Relaxed structures: Fm-3m NiO(100) on Cmcm SnSe(010)

2 cells of NiO(100) on 2 of SnSe(010), with [011] along [101]; the film is strained by +2.6% and +1.9% in the plane and −0.9% along its normal. The learned potential PET-MAD placed the film on the substrate, for up to three pairs of terminations. DFT then relaxed up to 6 Å on each side of the interface, with the rest of the substrate held and the rest of the film rigid, and the same atoms of each slab alone.

The strained slab of Fm-3m NiO(100) alone (36 Ni and 36 O atoms), relaxed in r2SCAN+rVV10:
72
Lattice="4.2284 4.2553 0 -4.2284 4.2553 0 0 0 30.24" pbc="T T F"
O -1.218 2.1 6.903
Ni 0.899 2.097 6.92
O -3.333 4.228 6.902
Ni -1.215 4.224 6.92
O 0.896 4.228 6.903
Ni 3.013 4.224 6.92
O -1.219 6.355 6.902
Ni 0.899 6.352 6.921
Ni -1.223 2.105 8.935
O 0.889 2.106 8.949
Ni -3.337 4.232 8.935
Ni 0.891 4.232 8.935
Ni -1.223 6.36 8.935
O -1.225 4.234 8.95
O 3.004 4.234 8.95
O 0.89 6.362 8.951
O -1.224 2.106 11.006
Ni 0.891 2.106 11.003
O -3.338 4.234 11.005
Ni -1.224 4.234 11.003
O 0.891 4.234 11.006
Ni 3.005 4.234 11.003
O -1.223 6.362 11.006
Ni 0.891 6.362 11.004
Ni -1.223 2.107 13.065
O 0.891 2.107 13.065
Ni -3.337 4.235 13.065
O -1.223 4.235 13.065
Ni 0.891 4.235 13.065
O 3.005 4.235 13.065
Ni -1.223 6.362 13.065
O 0.891 6.362 13.065
O -1.227 2.111 15.121
Ni 0.887 2.111 15.121
O -3.341 4.238 15.121
Ni -1.227 4.238 15.121
O 0.887 4.238 15.121
Ni 3.001 4.238 15.121
O -1.227 6.366 15.121
Ni 0.887 6.366 15.121
Ni -1.231 2.114 17.176
O 0.883 2.114 17.176
Ni -3.345 4.242 17.176
O -1.231 4.242 17.176
Ni 0.884 4.242 17.176
O 2.998 4.242 17.176
Ni -1.231 6.37 17.176
O 0.883 6.37 17.176
O -1.231 2.113 19.245
O -3.345 4.241 19.244
O 0.883 4.24 19.245
O -1.231 6.369 19.244
Ni 0.883 2.113 19.261
Ni -1.231 4.241 19.26
Ni 2.998 4.241 19.261
Ni 0.884 6.369 19.26
Ni -1.232 2.113 21.342
O 0.882 2.113 21.323
Ni -3.346 4.24 21.341
O -1.232 4.24 21.321
Ni 0.882 4.24 21.342
O 2.996 4.24 21.323
Ni -1.232 6.367 21.341
O 0.882 6.367 21.321
O -1.231 2.111 23.433
Ni 0.883 2.111 23.414
O -3.346 4.239 23.432
Ni -1.231 4.239 23.412
O 0.883 4.238 23.433
Ni 2.998 4.238 23.414
O -1.231 6.367 23.432
Ni 0.884 6.366 23.412
